Relaxed structures from a DFT study of interstitial H near the interface of Si3N4 on Si(001)

They can include metastable forms and reference structures, such as a clean host or a free molecule. Learned potentials proposed many of the starting structures, and made any amorphous part.

A periodic cell (H37N144Si326, charge -1), relaxed in HSE06:
507
Lattice="11.5491 11.5491 0 -11.5491 11.5491 0 0.5542 0.4135 28.1478" pbc="T T T"
Si -4.993 8.941 0.036
Si 6.556 8.941 0.034
N -4.681 15.078 0.038
N 6.866 15.082 0.036
N -0.139 5.007 0.109
N -5.004 10.629 0.121
N 6.544 10.629 0.118
N -0.139 16.555 0.109
H 0.097 5.977 0.268
H 0.101 17.524 0.273
N -7.505 15.489 0.468
N 4.044 15.493 0.468
N -7.396 11.767 0.574
N 4.152 11.766 0.573
Si -1.843 11.999 0.808
Si 9.706 11.999 0.807
Si -1.625 4.546 0.985
Si -1.834 8.47 0.966
Si -1.624 16.097 0.985
Si -1.834 20.019 0.966
Si 2.491 3.462 1.149
Si 2.489 15.014 1.148
Si -9.003 11.518 1.241
Si 2.545 11.519 1.239
Si -5.905 15.347 1.218
Si 5.644 15.352 1.217
Si 2.818 7.722 1.352
Si -5.91 11.407 1.414
Si 5.64 11.408 1.411
Si 2.82 19.272 1.353
Si -6.336 7.83 1.561
Si 5.212 7.829 1.556
Si -1.585 2.363 2.224
Si -1.588 13.912 2.225
Si 2.128 5.657 2.353
Si -1.777 6.386 2.375
Si 2.131 17.207 2.353
Si -1.775 17.935 2.376
Si -5.662 5.806 2.519
Si -1.919 10.201 2.488
Si 9.633 10.201 2.488
Si -5.662 17.351 2.51
Si -9.383 9.64 2.589
Si 2.165 9.64 2.587
Si -5.563 13.461 2.582
Si 5.987 13.464 2.573
Si -9.277 13.355 2.708
Si 2.268 13.355 2.706
Si -5.836 9.677 2.939
Si 5.718 9.676 2.933
Si 0.184 6.052 3.705
Si -3.519 13.707 3.732
Si 8.027 13.713 3.722
Si 0.19 17.604 3.704
Si 0.206 2.147 3.79
Si -3.672 6.051 3.778
Si 0.099 9.883 3.773
Si 0.201 13.699 3.791
Si -3.677 17.596 3.769
Si 0.101 21.432 3.776
Si 3.971 5.769 3.89
Si 3.967 17.324 3.897
Si -3.727 9.849 3.959
Si 7.824 9.849 3.957
Si -7.406 13.469 4.07
Si 4.146 13.477 4.058
Si -7.71 9.735 4.235
Si 3.843 9.735 4.227
Si -3.62 4.078 5.121
Si 0.182 4.107 5.114
Si 0.166 7.925 5.145
Si -3.62 15.627 5.122
Si 0.183 15.659 5.115
Si 0.182 19.472 5.146
Si 0.176 0.228 5.199
Si -3.702 7.887 5.248
Si 7.846 7.879 5.236
Si -3.664 11.817 5.235
Si 0.162 11.774 5.198
Si 7.883 11.827 5.221
Si 3.953 7.698 5.32
Si -7.5 15.475 5.303
Si 4.048 15.474 5.303
Si 3.932 19.251 5.335
Si -7.564 11.666 5.518
Si 4.007 11.671 5.499
Si -1.721 4.052 6.522
Si -1.721 15.611 6.523
Si -1.741 19.399 6.525
Si 2.066 4.03 6.563
Si -5.627 7.842 6.604
Si 2.022 7.846 6.614
Si 5.929 7.845 6.605
Si -1.743 7.858 6.556
Si -1.744 11.728 6.604
Si 9.804 11.734 6.574
Si -5.529 15.58 6.564
Si 2.066 15.583 6.565
Si 6.019 15.58 6.563
Si 2.016 19.435 6.648
Si -9.551 11.716 6.726
Si -5.547 11.729 6.693
Si 6.011 11.729 6.692
Si 2.012 11.753 6.69
Si -1.736 2.142 7.92
Si -1.738 5.947 7.939
Si 9.776 9.768 7.884
Si -1.739 13.7 7.919
Si -1.733 17.505 7.94
Si 2.04 2.15 7.978
Si -5.583 5.932 7.962
Si 2.055 5.932 7.961
Si 5.97 5.933 7.96
Si -5.599 9.753 7.988
Si -1.75 9.768 7.955
Si 2.063 9.768 7.976
Si 5.978 9.755 7.994
Si -5.575 13.695 7.984
Si 2.039 13.705 7.989
Si 5.978 13.695 7.981
Si 2.057 17.489 7.953
Si 1.935 21.313 8.08
Si 0.149 2.172 9.347
Si -3.663 5.948 9.314
Si 0.162 5.941 9.339
Si 4.011 5.958 9.286
Si -3.674 9.739 9.339
Si 7.915 9.738 9.34
Si -7.575 9.773 9.288
Si 4.015 9.774 9.3
Si -7.544 13.701 9.296
Si -3.641 13.699 9.319
Si 4.009 13.703 9.296
Si 7.908 13.699 9.319
Si -3.661 17.5 9.315
Si 0.175 17.464 9.337
Si 4.007 17.509 9.287
Si 0.163 9.745 9.351
Si 0.136 13.691 9.351
Si -0.103 21.291 9.535
H -1.52 21.302 10.497
Si 0.193 0.23 10.648
Si -7.524 11.725 10.59
Si -3.655 11.731 10.604
Si 0.168 11.72 10.627
Si 4.019 11.732 10.595
Si 7.902 11.73 10.599
Si -3.667 4.066 10.716
Si 0.163 4.073 10.743
Si 3.999 4.07 10.68
Si -3.674 7.82 10.741
Si 0.179 7.823 10.748
Si 4.018 7.849 10.698
Si -3.667 15.616 10.715
Si 0.163 15.598 10.742
Si 3.999 15.621 10.681
Si -3.664 19.372 10.737
Si 4.022 19.403 10.696
Si 0.206 19.311 10.778
Si 9.812 11.658 11.949
Si -5.596 11.771 11.919
Si 5.958 11.772 11.914
Si -1.749 11.671 11.966
Si -9.423 11.766 11.96
Si 2.106 11.753 11.955
Si -5.634 15.635 12.042
Si 5.915 15.633 12.043
Si -1.753 4.068 12.096
Si 2.11 4.08 12.095
Si -5.628 7.829 12.097
Si -1.751 7.785 12.108
Si 2.122 7.831 12.119
Si 5.927 7.827 12.092
Si -1.753 15.623 12.095
Si 2.109 15.628 12.095
Si -1.741 19.33 12.104
Si 2.142 19.363 12.129
Si 9.805 9.757 13.344
Si -5.57 9.87 13.276
Si 2.079 9.856 13.329
Si 5.987 9.869 13.272
Si -1.742 13.608 13.264
Si 9.8 13.596 13.259
Si -5.665 13.675 13.311
Si 5.886 13.673 13.312
Si 2.075 21.403 13.322
Si 2.151 2.107 13.359
Si -1.752 9.759 13.355
Si 2.147 13.651 13.351
Si -1.747 5.918 13.591
Si 2.14 5.931 13.599
Si 5.886 5.915 13.559
Si -1.753 17.471 13.597
Si 2.146 17.474 13.61
Si 5.883 17.461 13.56
Si -3.694 13.571 14.527
Si 7.857 13.577 14.529
Si 0.174 2.027 14.586
Si -7.504 10.019 14.565
Si 4.055 10.02 14.565
Si 0.18 13.573 14.59
Si -3.685 9.741 14.678
Si 7.876 9.74 14.673
Si 0.162 9.778 14.711
Si 0.159 21.327 14.71
Si -7.52 13.745 14.793
Si 4.028 13.74 14.787
Si -3.736 5.846 14.921
Si -3.736 17.39 14.925
Si 0.212 5.923 14.983
Si 0.21 17.47 14.985
Si 4.027 5.924 15.109
Si 4.029 17.467 15.118
Si -3.7 11.724 15.923
Si 7.851 11.724 15.919
Si -7.433 8.218 15.97
Si 4.118 8.22 15.969
Si 0.097 11.726 16.016
Si 11.647 11.728 16.012
Si 0.173 3.788 16.095
Si -3.776 7.869 16.147
Si 7.773 7.869 16.145
Si -7.534 11.827 16.122
Si 4.017 11.826 16.122
Si -3.685 15.286 16.081
Si 0.174 15.338 16.097
Si 7.864 15.29 16.082
Si 0.289 7.978 16.242
Si 0.29 19.527 16.242
Si -7.549 15.357 16.572
Si 4 15.352 16.571
H -1.929 9.808 17.127
H 9.62 9.808 17.128
Si -1.75 3.151 17.279
Si -1.805 8.317 17.303
Si -1.86 12.229 17.276
Si 9.69 12.23 17.274
Si -1.749 14.699 17.28
Si -1.804 19.866 17.303
Si 2.355 8.68 17.391
Si -5.521 11.703 17.385
Si 6.033 11.703 17.384
Si -9.557 11.789 17.392
Si 1.995 11.787 17.394
Si 2.353 20.229 17.391
Si -5.646 8.53 17.459
Si 5.906 8.53 17.459
Si -5.379 14.763 17.647
Si 6.171 14.764 17.647
Si 1.815 3.31 17.729
Si 1.815 14.856 17.729
N -5.466 10.132 18.169
N 6.084 10.132 18.169
N -9.436 10.248 18.252
N 2.113 10.246 18.252
N 1.633 1.642 18.474
N 2.773 7.435 18.545
N -5.27 13.1 18.459
N 6.282 13.1 18.457
N 1.633 13.189 18.475
N 2.774 18.985 18.545
N -5.898 7.38 18.739
N 5.651 7.38 18.738
H -5.171 6.676 18.806
H 6.377 6.674 18.803
N -1.737 3.991 18.872
N 1.343 4.523 18.942
H 0.041 7.195 18.885
H -4.725 10.095 18.876
H 6.826 10.094 18.876
N -1.737 15.539 18.871
N -4.893 15.881 18.945
N 6.655 15.881 18.946
N 1.344 16.07 18.941
H 0.042 18.744 18.884
N 4.024 5.1 19.435
Si 4.178 6.834 19.407
N -0.405 9.884 19.433
Si -1.605 11.15 19.389
Si 9.944 11.151 19.387
N 4.024 16.649 19.434
Si 4.178 18.383 19.407
N -0.405 21.434 19.433
Si 1.361 7.336 19.534
Si 1.361 18.886 19.533
Si -1.714 8.712 19.613
Si -1.714 20.262 19.612
Si -3.316 4.064 19.669
Si -3.315 15.613 19.668
Si -0.212 4.242 19.756
Si 1.256 10.149 19.784
Si -0.211 15.79 19.755
Si 1.256 21.699 19.784
Si 0.795 1.365 20.038
Si 0.796 12.913 20.039
N -2.779 10.074 20.12
N 8.77 10.074 20.119
N -0.862 12.413 20.214
N 10.687 12.413 20.213
Si -5.128 13.245 20.215
Si 6.421 13.245 20.214
Si -6.172 15.853 20.188
Si 5.377 15.852 20.188
Si 2.476 4.897 20.261
Si 2.476 16.446 20.26
H -1.481 13.191 20.406
H 10.068 13.193 20.402
N 1.641 8.732 20.546
N 1.642 20.282 20.545
N -3.718 14.173 20.614
N 7.83 14.174 20.615
N 0.513 2.921 20.654
N -6.436 14.259 20.706
N 5.112 14.258 20.704
N 0.513 14.469 20.654
N 1.746 6.334 20.814
N -9.941 11.536 20.799
N 1.608 11.535 20.8
N 1.746 17.883 20.812
H -7.539 10.247 20.884
H 4.01 10.247 20.884
N -2.238 7.763 20.988
H -5.401 8.684 21.032
H 6.149 8.685 21.03
N -2.238 19.312 20.988
N -3.147 5.05 21.083
N -3.146 16.598 21.082
N 4.156 7.17 21.183
N 4.156 18.719 21.183
N -0.593 5.059 21.267
N -0.593 16.608 21.266
Si 2.58 7.721 21.528
N -5.548 12.121 21.507
N 6.002 12.121 21.507
Si 2.58 19.271 21.527
H -5.021 5.789 21.602
Si -3.181 9.221 21.597
Si 8.368 9.222 21.596
H -5.021 17.339 21.602
Si -1.944 6.15 21.684
N -4.908 9.237 21.73
N 6.642 9.237 21.729
N -5.762 16.655 21.662
N 5.786 16.655 21.662
Si -1.944 17.699 21.683
N 3.097 4.378 21.809
N 3.097 15.927 21.808
N -7.546 10.406 21.891
N 4.003 10.406 21.891
Si -0.293 3.482 22.039
Si -0.293 15.031 22.039
Si -3.235 15.139 21.99
Si 8.314 15.139 21.99
Si 4.288 5.702 22.207
Si -8.887 11.479 22.226
Si 2.663 11.479 22.226
Si -6.655 13.346 22.159
Si 4.894 13.346 22.158
Si 4.288 17.251 22.207
Si -5.834 10.583 22.292
Si 5.716 10.583 22.292
N -1.757 2.768 22.374
N -8.369 13.128 22.361
N 3.18 13.128 22.36
N -1.756 14.316 22.374
H 0.053 8.737 22.477
H 0.053 20.284 22.474
Si 2.512 3.11 22.831
H -0.526 11.576 22.809
H 11.024 11.576 22.809
Si 2.512 14.659 22.83
N -0.236 19.504 23.049
N -0.236 7.955 23.05
N 2.414 8.08 23.114
N 2.414 19.629 23.114
N 0.83 3.048 23.214
N -2.569 9.542 23.228
N 8.98 9.542 23.227
N 0.83 14.596 23.213
N -2.263 6.42 23.416
N -2.263 17.968 23.416
N -3.539 15.356 23.7
N 8.01 15.356 23.701
Si -1.726 8.084 23.826
N -9.453 10.846 23.798
N 2.097 10.845 23.799
N -0.656 11.531 23.817
N 10.893 11.532 23.817
N -6.103 13.577 23.819
N 5.446 13.577 23.818
Si -1.726 19.633 23.825
N 4.225 5.942 23.914
Si 1.112 7.428 23.939
N -3.319 12.493 23.868
N 8.231 12.494 23.867
Si -2.431 13.961 23.899
Si 9.119 13.961 23.899
N 4.225 17.492 23.913
Si 1.112 18.977 23.938
N -5.483 10.82 24.004
N 6.066 10.82 24.003
N 1.37 5.788 24.107
N 1.371 17.337 24.105
H 4.428 7.928 24.247
Si -2.316 11.079 24.185
Si 9.233 11.079 24.184
H 4.428 19.477 24.247
Si 2.667 9.257 24.309
Si 2.667 20.806 24.309
N 3.086 3.522 24.373
Si -4.954 12.427 24.449
Si 6.595 12.427 24.448
N 3.086 15.071 24.373
Si -3.151 5.323 24.478
H 0.614 5.275 24.547
H 0.614 16.824 24.546
Si -3.151 16.871 24.478
Si 2.838 5.196 24.75
N -7.249 8.832 24.689
N 4.3 8.832 24.689
Si 2.838 16.745 24.749
Si 0.45 2.75 24.839
Si 0.803 11.546 24.773
Si 0.45 14.299 24.838
Si 0.803 23.095 24.773
N -4.503 6.287 24.891
N -4.503 17.835 24.891
Si 5.495 5.634 25.019
Si 5.495 17.183 25.019
N -1.257 2.523 25.064
N -1.257 14.072 25.064
Si -7.081 14.335 25.07
Si 4.469 14.335 25.07
N 1.404 8.446 25.32
Si -5.986 9.769 25.287
Si 5.564 9.769 25.286
N 1.404 19.995 25.319
N 1.302 1.488 25.533
N -1.45 8.403 25.549
N 1.302 13.037 25.533
N -1.449 19.952 25.548
N -6.316 15.683 25.789
N 5.233 15.684 25.789
N 0.407 4.085 25.907
N -2.744 10.831 25.857
N 8.805 10.831 25.856
N 0.406 15.634 25.906
N -2.428 4.886 26.011
N -2.429 16.434 26.011
N 0.343 10.722 26.146
N 0.344 22.271 26.145
N -4.97 12.55 26.191
N 6.579 12.551 26.19
Si -1.235 3.725 26.251
N -4.565 8.832 26.282
N 6.984 8.832 26.281
Si 0.112 9.047 26.255
N -7.619 13.269 26.314
N 3.93 13.269 26.313
Si -1.235 15.274 26.251
Si 0.112 20.596 26.255
Si -4.777 7.066 26.444
Si 6.772 7.066 26.444
Si -2.73 9.221 26.355
Si 8.82 9.221 26.354
N 2.819 5.331 26.491
N -6.791 10.571 26.525
N 4.757 10.571 26.523
N 2.819 16.881 26.49
N 5.196 6.511 26.564
N 5.196 18.06 26.564
Si -9.235 13.261 26.944
Si 2.314 13.262 26.943
H -7.507 10.031 26.988
H 4.041 10.031 26.986
Si -3.549 11.929 27.038
Si 8 11.929 27.036
Si -6.507 12.173 27.005
Si 5.042 12.173 27.003
Si 4.445 5.055 27.072
Si 4.444 16.606 27.071
Si 1.426 4.565 27.167
Si 1.426 16.115 27.166
H -1.296 3.24 27.631
H -1.295 14.789 27.631
Si -2.961 5.081 27.681
N -3.757 6.58 27.691
Si -2.962 16.628 27.681
N -3.757 18.128 27.691
Si 0.444 11.079 27.825
Si 0.445 22.627 27.826
N 2.073 3.176 27.941
N -2.517 12.864 27.908
N 9.031 12.864 27.907
N 2.074 14.726 27.94
N 0.046 9.257 28.02
N -9.515 11.883 27.999
N 2.033 11.884 27.998
N 0.046 20.805 28.019
H -3.165 7.313 28.07
H 2.992 8.32 28.07
N -2.71 8.995 28.062
N 8.838 8.994 28.061
H -3.788 14.525 28.133
H 7.757 14.528 28.13
H -3.165 18.86 28.071
H 2.997 19.87 28.07
